Relaxed crystal structures

Hf2Ga (P63/mmc), relaxed in r2SCAN:
{"group": "P6_3/mmc", "cell": {"a": 4.788, "c": 5.804}, "sites": [["Hf", "2a", 0, 0, 0], ["Hf", "2d", "1/3", "2/3", 0.75], ["Ga", "2c", "1/3", "2/3", 0.25]]}

Hf32Ga16O (I-42m), no spin, relaxed in r2SCAN:
{"group": "I-42m", "cell": {"a": 13.427, "c": 10.512}, "sites": [["Hf", "8i", 0.0816, 0.0816, 0.8694], ["Hf", "8i", 0.0771, 0.0771, 0.3725], ["Hf", "16j", 0.0767, 0.5762, 0.8754], ["Hf", "8i", 0.3275, 0.3275, 0.1231], ["Hf", "8i", 0.1763, 0.1763, 0.1285], ["Hf", "16j", 0.3267, 0.1726, 0.3745], ["Ga", "8f", 0.2498, 0, 0], ["Ga", "8g", 0.2496, 0, 0.5], ["Ga", "16j", 0.2504, 0.0005, 0.2502], ["O", "2a", 0, 0, 0]]}

Hf2Bi (I4/mmm), relaxed in r2SCAN:
{"group": "I4/mmm", "cell": {"a": 3.753, "c": 9.719}, "sites": [["Hf", "4e", 0, 0, 0.3352], ["Bi", "2a", 0, 0, 0]]}

Hf32Pb16O (I-42m), no spin, relaxed in r2SCAN:
{"group": "I-42m", "cell": {"a": 10.478, "c": 19.737}, "sites": [["Hf", "8i", 0.1291, 0.1291, 0.044], ["Hf", "8i", 0.3748, 0.3748, 0.0423], ["Hf", "16j", 0.3741, 0.8747, 0.0423], ["Hf", "8i", 0.1241, 0.1241, 0.2071], ["Hf", "8i", 0.3742, 0.3742, 0.2079], ["Hf", "16j", 0.377, 0.8736, 0.2086], ["Pb", "8i", 0.1286, 0.1286, 0.8715], ["Pb", "8i", 0.3757, 0.3757, 0.8748], ["Pb", "16j", 0.3761, 0.8762, 0.8742], ["O", "2a", 0, 0, 0]]}

Hf2Sn (I4/mmm), relaxed in r2SCAN:
{"group": "I4/mmm", "cell": {"a": 3.664, "c": 9.683}, "sites": [["Hf", "4e", 0, 0, 0.3361], ["Sn", "2a", 0, 0, 0]]}

Hf2Sb (P63/mmc), relaxed in r2SCAN:
{"group": "P6_3/mmc", "cell": {"a": 5.031, "c": 5.848}, "sites": [["Hf", "2a", 0, 0, 0], ["Hf", "2d", "1/3", "2/3", 0.75], ["Sb", "2c", "1/3", "2/3", 0.25]]}

ScHfSb (P63/mmc), no spin, relaxed in r2SCAN:
{"group": "P6_3/mmc", "cell": {"a": 5.022, "c": 5.959}, "sites": [["Sc", "2a", 0, 0, 0], ["Hf", "2d", "1/3", "2/3", 0.75], ["Sb", "2c", "1/3", "2/3", 0.25]]}
